Relaxed point defects in HgGaSbTe (R3m)

Each is one defect in a periodic cell, named by the atoms that it adds and removes. Nearby atoms may have rearranged, and its site needn't be the most stable one. Unless it was free, the lattice is the bulk crystal's, which may come from another functional.

One interstitial Li atom (Ga23Hg23LiSb23Te23, charge +1), relaxed in r2SCAN+rVV10:
93
Lattice="0 2.5531 14.8067 13.2663 -2.5531 7.4033 11.0552 11.4889 0" pbc="T T T"
Hg 0.059 0.013 0.026
Sb 4.403 0.001 2.758
Sb 6.614 3.822 2.762
Sb 8.825 7.658 2.753
Sb 13.249 7.653 2.811
Sb 11.033 11.483 2.753
Ga 8.821 2.541 3.546
Ga 4.393 2.546 3.553
Ga 6.616 6.364 3.558
Ga 11.019 6.368 3.564
Ga 13.244 10.214 3.556
Te 11.073 -1.178 6.207
Te 4.44 2.56 6.19
Te 8.834 2.567 6.189
Te 13.306 2.567 6.188
Te 6.647 6.392 6.196
Te 11.066 6.384 6.201
Te 15.479 6.403 6.202
Te 8.86 10.188 6.189
Te 13.283 10.219 6.193
Te 17.694 10.225 6.184
Hg 2.247 1.273 7.432
Hg 6.642 1.277 7.44
Hg 15.496 1.262 7.437
Hg 4.449 5.103 7.428
Hg 8.854 5.121 7.44
Hg 13.274 5.116 7.441
Hg 11.09 8.936 7.432
Hg 15.498 8.955 7.438
Hg 19.891 8.964 7.425
Hg 11.069 1.489 7.508
Hg 17.536 4.992 7.502
Sb 2.199 1.278 10.154
Sb 6.609 1.275 10.165
Sb 11.033 1.274 10.21
Sb 15.459 1.277 10.16
Sb 4.408 5.106 10.155
Sb 8.825 5.099 10.165
Sb 13.245 5.1 10.167
Sb 17.668 5.095 10.207
Sb 11.036 8.931 10.153
Sb 15.459 8.929 10.16
Sb 19.878 8.929 10.155
Ga 2.19 3.826 10.945
Ga 8.82 7.648 10.95
Ga 13.241 7.651 10.946
Ga 22.081 7.651 10.949
Ga 11.042 11.477 10.936
Ga 8.804 -0.015 10.956
Ga 13.25 -0.013 10.955
Ga 6.606 3.823 10.96
Ga 11.028 3.831 10.979
Ga 15.439 3.816 10.977
Ga 17.66 7.653 10.96
Ga 15.449 11.474 10.951
Te 8.834 0.015 13.599
Te 13.304 0.016 13.597
Te 2.238 3.833 13.585
Te 6.645 3.833 13.598
Te 11.067 3.841 13.613
Te 15.49 3.827 13.61
Te 13.279 7.63 13.588
Te 8.858 7.651 13.589
Te 17.704 7.665 13.599
Te 11.159 11.438 13.606
Te 15.506 11.508 13.591
Hg 22.131 10.211 14.714
Hg 4.447 2.557 14.842
Hg 8.86 2.565 14.834
Hg 13.281 2.565 14.838
Hg 6.666 6.374 14.846
Hg 11.068 6.384 14.848
Hg 15.515 6.371 14.836
Hg 19.913 6.384 14.843
Hg 8.873 10.178 14.832
Hg 17.708 10.2 14.845
Hg 13.476 10.089 14.918
Sb 22.089 10.213 17.486
Sb 8.819 2.548 17.557
Sb 13.25 2.552 17.56
Sb 11.037 6.381 17.568
Sb 15.457 6.378 17.562
Sb 19.883 6.38 17.564
Sb 17.666 10.208 17.564
Ga 11.029 1.283 18.345
Ga 17.662 5.1 18.347
Ga 6.604 1.267 18.353
Ga 13.238 5.097 18.354
Ga 15.462 8.914 18.373
Ga 19.867 8.924 18.356
Li 22.144 10.215 20.389
Te 17.713 5.076 20.989
Te 19.83 8.893 21.022
